Relaxed structures from a DFT study of HCl adsorbed on bare monoclinic ZrO2(-111)

They can include metastable forms and reference structures, such as a clean host or a free molecule. Learned potentials proposed many of the starting structures, and made any amorphous part.

A slab (ClHO72Zr36), relaxed in r2SCAN+rVV10 with the first 36 atoms held:
110
Lattice="11.9703 0 0 -4.9808 11.1149 0 0 0 26" pbc="T T F"
O 8.003 3.232 5
O 2.352 6.937 5
O -3.298 10.642 5
O 10.682 0.442 5.446
O 5.032 4.147 5.446
O -0.619 7.852 5.446
O 4.436 0.532 5.537
O -1.214 4.237 5.537
O 5.106 7.942 5.537
O 8.232 0.659 5.926
Zr 9.528 2.347 5.899
O 2.582 4.364 5.926
Zr 3.877 6.052 5.899
O -3.069 8.069 5.926
Zr -1.773 9.757 5.899
O 1.8 2.027 6.142
O 8.12 5.732 6.142
O 2.47 9.437 6.142
Zr 3.832 2.599 6.155
Zr -1.819 6.304 6.155
Zr 4.501 10.009 6.155
Zr 6.307 0.128 6.431
Zr 0.589 0.353 6.428
Zr 0.657 3.833 6.431
Zr 6.909 4.058 6.428
Zr 6.976 7.538 6.431
Zr 1.258 7.763 6.428
O 5.876 2.143 6.948
O 0.226 5.848 6.948
O 6.546 9.553 6.948
O -0.562 2.257 7.149
O 5.758 5.962 7.149
O 0.108 9.667 7.149
O 8.593 3.098 7.498
O 2.943 6.803 7.498
O -2.708 10.508 7.498
O 3.772 2.963 8.141
O -1.87 6.682 8.127
O 4.445 10.368 8.136
O 6.697 0.211 8.512
O 1.05 3.918 8.511
O 7.362 7.63 8.509
O 0.246 0.309 8.731
O 6.562 4.014 8.742
O 0.913 7.72 8.739
Zr 5.539 2.077 9.043
Zr 6.209 9.477 9.047
Zr -0.094 5.77 9.054
O 4.251 0.469 9.19
O -1.4 4.176 9.165
O 4.917 7.883 9.202
Zr -0.275 2.299 9.285
Zr 6.042 6.01 9.307
Zr 0.39 9.704 9.301
Zr 8.62 3.622 9.515
Zr 2.961 7.282 9.511
Zr -2.685 11.029 9.506
O 9.744 1.728 9.607
O 4.098 5.426 9.605
O -1.546 9.135 9.638
Zr 8.457 0.146 9.745
Zr -2.853 7.535 9.742
Zr 2.788 3.849 9.783
O 1.779 1.897 10.08
O 8.095 5.608 10.07
O 2.465 9.29 10.082
O 7.3 1.985 10.291
O 1.655 5.689 10.298
O -3.998 9.403 10.294
O -1.147 6.583 10.634
O 4.557 2.929 10.666
O 5.246 10.366 10.654
O -0.246 2.853 11.296
O 6.09 6.554 11.328
O 0.479 10.299 11.326
O 8.924 3.645 11.642
O -2.352 11.059 11.641
O 3.288 7.36 11.662
O 8.119 0.047 11.844
O 2.448 3.786 11.886
O -3.162 7.487 11.861
O 0.818 7.667 12.294
Zr 2.217 9.175 12.264
Zr 1.432 1.89 12.376
Zr 7.702 2.058 12.37
Zr 7.762 5.554 12.377
Zr -3.611 9.481 12.374
Zr 2.07 5.811 12.491
O 0.254 0.195 12.602
Zr 4.548 3.3 12.638
O 6.58 3.851 12.645
Zr -1.125 7.026 12.595
Zr 5.216 10.747 12.629
Zr -0.583 11.003 12.835
O 5.799 1.484 12.938
Zr -1.187 3.598 12.893
O 0.12 5.302 12.884
O 6.476 8.972 12.939
Zr 5.141 7.245 12.973
O 4.098 5.278 13.095
O 3.321 1.733 13.336
O 9.575 1.672 13.252
O -2.331 5.462 13.339
O -1.704 9.126 13.276
O 4.035 9.212 13.288
O 0.335 2.697 13.797
O 6.697 6.372 13.824
O 1.033 10.012 13.898
H 0.957 9.362 14.606
Cl 2.43 7.04 14.737

A slab (ClHO72Zr36), relaxed in r2SCAN+rVV10 with the first 36 atoms held:
110
Lattice="11.9703 0 0 -4.9808 11.1149 0 0 0 26" pbc="T T F"
O 8.003 3.232 5
O 2.352 6.937 5
O -3.298 10.642 5
O 10.682 0.442 5.446
O 5.032 4.147 5.446
O -0.619 7.852 5.446
O 4.436 0.532 5.537
O -1.214 4.237 5.537
O 5.106 7.942 5.537
O 8.232 0.659 5.926
Zr 9.528 2.347 5.899
O 2.582 4.364 5.926
Zr 3.877 6.052 5.899
O -3.069 8.069 5.926
Zr -1.773 9.757 5.899
O 1.8 2.027 6.142
O 8.12 5.732 6.142
O 2.47 9.437 6.142
Zr 3.832 2.599 6.155
Zr -1.819 6.304 6.155
Zr 4.501 10.009 6.155
Zr 6.307 0.128 6.431
Zr 0.589 0.353 6.428
Zr 0.657 3.833 6.431
Zr 6.909 4.058 6.428
Zr 6.976 7.538 6.431
Zr 1.258 7.763 6.428
O 5.876 2.143 6.948
O 0.226 5.848 6.948
O 6.546 9.553 6.948
O -0.562 2.257 7.149
O 5.758 5.962 7.149
O 0.108 9.667 7.149
O 8.593 3.098 7.498
O 2.943 6.803 7.498
O -2.708 10.508 7.498
O 3.782 2.953 8.139
O -1.868 6.674 8.133
O 4.435 10.372 8.146
O 6.698 0.215 8.512
O 1.048 3.926 8.509
O 7.357 7.625 8.512
O 0.243 0.306 8.742
O 6.562 3.995 8.747
O 0.912 7.716 8.737
Zr 5.552 2.056 9.049
Zr -0.11 5.777 9.049
Zr 6.189 9.492 9.076
O 4.246 0.475 9.201
O -1.405 4.183 9.168
O 4.919 7.875 9.207
Zr -0.275 2.295 9.286
Zr 6.045 5.992 9.278
Zr 0.389 9.71 9.275
Zr 8.626 3.604 9.509
Zr 2.97 7.318 9.521
Zr -2.688 11.016 9.519
O 9.749 1.728 9.624
O 4.085 5.429 9.597
O -1.561 9.133 9.604
Zr 2.806 3.835 9.749
Zr -2.856 7.541 9.744
Zr 8.488 0.1 9.809
O 8.107 5.601 10.044
O 1.788 1.894 10.066
O 2.422 9.314 10.082
O 7.307 1.941 10.323
O 1.649 5.693 10.3
O -4.005 9.388 10.294
O 4.574 2.942 10.668
O -1.106 6.631 10.669
O 5.212 10.333 10.688
O -0.222 2.885 11.28
O 6.062 6.434 11.31
O 0.39 10.226 11.309
O 8.883 3.677 11.633
O 3.262 7.384 11.659
O -2.415 11.046 11.669
O -3.213 7.462 11.847
O 2.477 3.771 11.853
O 8.158 0.006 11.974
Zr 1.445 1.872 12.35
Zr 7.782 5.519 12.336
Zr 2.018 9.256 12.34
Zr 7.683 2.075 12.378
Zr 2.036 5.785 12.369
Zr -3.665 9.467 12.367
O 0.19 0.201 12.532
Zr 4.521 3.292 12.648
Zr -1.16 7.022 12.648
O 0.856 7.591 12.58
O 6.551 3.858 12.688
O 6.35 8.945 12.837
Zr 5.233 10.809 12.817
O 5.754 1.521 12.877
Zr -1.172 3.58 12.893
O 0.137 5.279 12.938
Zr 5.167 7.171 12.929
Zr -0.555 10.972 12.914
O 9.589 1.769 13.194
O 3.915 5.365 13.268
O -2.331 5.459 13.341
O -1.782 9.066 13.26
O 3.308 1.757 13.352
O 3.8 8.919 13.602
O 0.349 2.667 13.774
O 6.699 6.344 13.8
O 0.964 10.058 13.801
H 3.899 9.284 14.503
Cl 5.331 10.726 15.307

A slab (ClHO72Zr36), relaxed in r2SCAN+rVV10 with the first 36 atoms held:
110
Lattice="11.9703 0 0 -4.9808 11.1149 0 0 0 26" pbc="T T F"
O 8.003 3.232 5
O 2.352 6.937 5
O -3.298 10.642 5
O 10.682 0.442 5.446
O 5.032 4.147 5.446
O -0.619 7.852 5.446
O 4.436 0.532 5.537
O -1.214 4.237 5.537
O 5.106 7.942 5.537
O 8.232 0.659 5.926
Zr 9.528 2.347 5.899
O 2.582 4.364 5.926
Zr 3.877 6.052 5.899
O -3.069 8.069 5.926
Zr -1.773 9.757 5.899
O 1.8 2.027 6.142
O 8.12 5.732 6.142
O 2.47 9.437 6.142
Zr 3.832 2.599 6.155
Zr -1.819 6.304 6.155
Zr 4.501 10.009 6.155
Zr 6.307 0.128 6.431
Zr 0.589 0.353 6.428
Zr 0.657 3.833 6.431
Zr 6.909 4.058 6.428
Zr 6.976 7.538 6.431
Zr 1.258 7.763 6.428
O 5.876 2.143 6.948
O 0.226 5.848 6.948
O 6.546 9.553 6.948
O -0.562 2.257 7.149
O 5.758 5.962 7.149
O 0.108 9.667 7.149
O 8.593 3.098 7.498
O 2.943 6.803 7.498
O -2.708 10.508 7.498
O 3.773 2.968 8.14
O -1.874 6.679 8.125
O 4.449 10.372 8.136
O 6.702 0.208 8.51
O 1.048 3.919 8.511
O 7.355 7.629 8.506
O 0.252 0.32 8.734
O 6.559 4.012 8.734
O 0.912 7.712 8.742
Zr 5.545 2.064 9.031
Zr 6.209 9.482 9.043
Zr -0.1 5.772 9.054
O 4.253 0.468 9.166
O -1.404 4.175 9.162
O 4.916 7.886 9.217
Zr -0.28 2.301 9.286
Zr 6.039 6.005 9.294
Zr 0.401 9.693 9.302
Zr 8.618 3.623 9.509
Zr 2.957 7.292 9.541
Zr -2.673 11.038 9.508
O 9.743 1.728 9.62
O 4.1 5.421 9.614
O -1.546 9.132 9.639
Zr -2.857 7.538 9.735
Zr 8.448 0.129 9.752
Zr 2.787 3.856 9.78
O 1.783 1.914 10.098
O 8.078 5.607 10.074
O 2.479 9.283 10.089
O 7.3 1.99 10.288
O 1.641 5.683 10.304
O -3.997 9.407 10.278
O -1.17 6.575 10.635
O 4.558 2.903 10.652
O 5.254 10.376 10.655
O -0.237 2.866 11.302
O 6.072 6.548 11.325
O 0.473 10.305 11.29
O 8.923 3.657 11.64
O -2.365 11.062 11.631
O 3.322 7.277 11.721
O 8.129 0.075 11.849
O 2.522 3.835 11.908
O -3.193 7.491 11.851
O 0.804 7.637 12.248
Zr -3.583 9.514 12.343
Zr 1.445 1.892 12.378
Zr 7.725 2.076 12.359
Zr 7.739 5.569 12.385
Zr 2.122 9.238 12.393
Zr 1.988 5.834 12.5
O 0.26 0.216 12.643
Zr 4.584 3.18 12.614
Zr -1.164 7.046 12.596
Zr 5.205 10.787 12.622
O 6.574 3.86 12.659
O 5.812 1.504 12.915
Zr -1.19 3.599 12.897
O 0.085 5.316 12.893
Zr 5.186 7.398 12.914
O 6.471 9.002 12.877
Zr -0.505 10.933 12.894
O -1.728 9.089 13.247
O 3.332 1.711 13.35
O 9.589 1.702 13.259
O -2.359 5.474 13.343
O 4.043 9.26 13.306
O 4.094 5.177 13.398
O 0.355 2.729 13.793
O 6.647 6.409 13.821
O 0.995 10.009 13.8
H 4.088 5.305 14.357
Cl 2.413 6.997 14.758

A slab (ClHO72Zr36), relaxed in r2SCAN+rVV10 with the first 36 atoms held:
110
Lattice="11.9703 0 0 -4.9808 11.1149 0 0 0 26" pbc="T T F"
O 8.003 3.232 5
O 2.352 6.937 5
O -3.298 10.642 5
O 10.682 0.442 5.446
O 5.032 4.147 5.446
O -0.619 7.852 5.446
O 4.436 0.532 5.537
O -1.214 4.237 5.537
O 5.106 7.942 5.537
O 8.232 0.659 5.926
Zr 9.528 2.347 5.899
O 2.582 4.364 5.926
Zr 3.877 6.052 5.899
O -3.069 8.069 5.926
Zr -1.773 9.757 5.899
O 1.8 2.027 6.142
O 8.12 5.732 6.142
O 2.47 9.437 6.142
Zr 3.832 2.599 6.155
Zr -1.819 6.304 6.155
Zr 4.501 10.009 6.155
Zr 6.307 0.128 6.431
Zr 0.589 0.353 6.428
Zr 0.657 3.833 6.431
Zr 6.909 4.058 6.428
Zr 6.976 7.538 6.431
Zr 1.258 7.763 6.428
O 5.876 2.143 6.948
O 0.226 5.848 6.948
O 6.546 9.553 6.948
O -0.562 2.257 7.149
O 5.758 5.962 7.149
O 0.108 9.667 7.149
O 8.593 3.098 7.498
O 2.943 6.803 7.498
O -2.708 10.508 7.498
O 3.78 2.962 8.136
O -1.878 6.673 8.14
O 4.445 10.384 8.126
O 6.686 0.219 8.507
O 1.051 3.913 8.51
O 7.368 7.625 8.512
O 0.243 0.302 8.743
O 6.572 4.025 8.734
O 0.909 7.717 8.735
Zr 5.539 2.072 9.043
Zr -0.106 5.769 9.031
Zr 6.22 9.477 9.054
O 4.246 0.476 9.217
O -1.397 4.173 9.166
O 4.916 7.88 9.162
Zr -0.269 2.283 9.301
Zr 6.039 6.006 9.286
Zr 0.389 9.71 9.294
Zr 8.628 3.628 9.508
Zr 2.968 7.327 9.509
Zr -2.693 10.998 9.541
O 9.755 1.722 9.64
O 4.093 5.433 9.62
O -1.551 9.126 9.615
Zr 8.444 0.128 9.735
Zr 2.798 3.833 9.752
Zr -2.863 7.561 9.78
O 1.809 1.873 10.089
O 8.103 5.619 10.098
O 2.428 9.311 10.074
O 7.303 1.997 10.278
O 1.65 5.695 10.288
O -4.01 9.389 10.305
O 5.15 10.279 10.636
O 4.584 2.967 10.655
O -1.092 6.608 10.653
O -0.196 2.895 11.29
O 6.083 6.572 11.303
O 0.421 10.252 11.325
O 8.935 3.652 11.631
O 3.272 7.362 11.64
O -2.328 10.982 11.72
O 2.479 3.779 11.849
O 8.107 0.081 11.851
O -3.129 7.539 11.908
O 0.134 0.227 12.247
Zr 7.718 2.104 12.343
Zr 1.452 1.828 12.393
Zr 7.765 5.596 12.377
Zr 2.075 5.78 12.359
Zr 2.088 9.274 12.384
Zr -3.664 9.539 12.498
Zr 4.535 3.376 12.622
O 6.58 3.921 12.643
Zr -1.067 6.886 12.615
Zr 5.156 10.751 12.596
O 0.923 7.565 12.659
O 5.801 1.592 12.877
Zr -1.175 3.524 12.894
O 0.162 5.21 12.916
Zr 5.129 7.304 12.897
O 6.406 9.021 12.896
Zr -0.465 11.103 12.914
O 9.572 1.68 13.248
O 3.373 1.849 13.305
O -2.318 5.416 13.35
O 3.939 5.407 13.259
O 3.961 9.178 13.343
O -1.557 8.883 13.398
O 0.326 2.599 13.8
O 6.674 6.433 13.794
O 0.997 10.115 13.821
H -1.568 9.016 14.356
Cl -3.233 10.708 14.753

A slab (ClHO72Zr36), relaxed in r2SCAN+rVV10 with the first 36 atoms held:
110
Lattice="11.9703 0 0 -4.9808 11.1149 0 0 0 26" pbc="T T F"
O 8.003 3.232 5
O 2.352 6.937 5
O -3.298 10.642 5
O 10.682 0.442 5.446
O 5.032 4.147 5.446
O -0.619 7.852 5.446
O 4.436 0.532 5.537
O -1.214 4.237 5.537
O 5.106 7.942 5.537
O 8.232 0.659 5.926
Zr 9.528 2.347 5.899
O 2.582 4.364 5.926
Zr 3.877 6.052 5.899
O -3.069 8.069 5.926
Zr -1.773 9.757 5.899
O 1.8 2.027 6.142
O 8.12 5.732 6.142
O 2.47 9.437 6.142
Zr 3.832 2.599 6.155
Zr -1.819 6.304 6.155
Zr 4.501 10.009 6.155
Zr 6.307 0.128 6.431
Zr 0.589 0.353 6.428
Zr 0.657 3.833 6.431
Zr 6.909 4.058 6.428
Zr 6.976 7.538 6.431
Zr 1.258 7.763 6.428
O 5.876 2.143 6.948
O 0.226 5.848 6.948
O 6.546 9.553 6.948
O -0.562 2.257 7.149
O 5.758 5.962 7.149
O 0.108 9.667 7.149
O 8.593 3.098 7.498
O 2.943 6.803 7.498
O -2.708 10.508 7.498
O 3.782 2.963 8.136
O -1.88 6.676 8.144
O 4.444 10.359 8.14
O 6.695 0.21 8.511
O 1.038 3.923 8.511
O 7.373 7.625 8.517
O 0.236 0.296 8.739
O 6.568 4.012 8.744
O 0.917 7.723 8.734
Zr 5.544 2.069 9.049
Zr -0.135 5.794 9.08
Zr 6.221 9.468 9.052
O 4.246 0.479 9.19
O -1.407 4.174 9.196
O 4.922 7.882 9.194
Zr -0.275 2.3 9.28
Zr 6.058 6.006 9.292
Zr 0.38 9.705 9.29
Zr 8.617 3.609 9.523
Zr 2.975 7.295 9.494
Zr -2.693 11.024 9.5
O 9.736 1.718 9.595
O 4.102 5.426 9.603
O -1.558 9.153 9.618
Zr 8.46 0.138 9.748
Zr 2.796 3.834 9.746
Zr -2.811 7.521 9.814
O 1.772 1.903 10.044
O 8.104 5.6 10.096
O 2.45 9.292 10.077
O 7.291 1.968 10.298
O 1.665 5.688 10.278
O -3.999 9.381 10.314
O 4.561 2.929 10.676
O -1.097 6.646 10.683
O 5.226 10.341 10.675
O -0.27 2.795 11.299
O 6.081 6.533 11.312
O 0.444 10.264 11.319
O 8.891 3.617 11.649
O 3.277 7.363 11.641
O -2.406 11.101 11.625
O 2.455 3.764 11.844
O 8.1 0.035 11.857
O -3.157 7.472 11.948
Zr 2.171 9.185 12.249
Zr 1.404 1.87 12.358
Zr 7.67 2.049 12.381
Zr 7.765 5.537 12.381
Zr 2.013 5.775 12.356
Zr -3.638 9.499 12.384
O 0.899 7.606 12.487
O 0.206 0.181 12.63
O 6.531 3.859 12.642
Zr 4.508 3.314 12.65
Zr 5.169 10.715 12.658
O 0.106 5.228 12.803
Zr -0.626 11.008 12.829
O 5.765 1.497 12.94
Zr -1.205 3.561 12.904
Zr -1.136 7.004 12.853
Zr 5.148 7.247 12.922
O 6.418 8.959 12.937
O 3.907 5.364 13.241
O 9.544 1.643 13.265
O 3.299 1.758 13.331
O -1.772 9.241 13.259
O 3.947 9.153 13.348
O -2.356 5.384 13.355
O 0.329 2.674 13.795
O 6.654 6.345 13.809
O 0.943 9.97 13.89
H 0.634 9.241 14.463
Cl -0.424 7.28 15.233
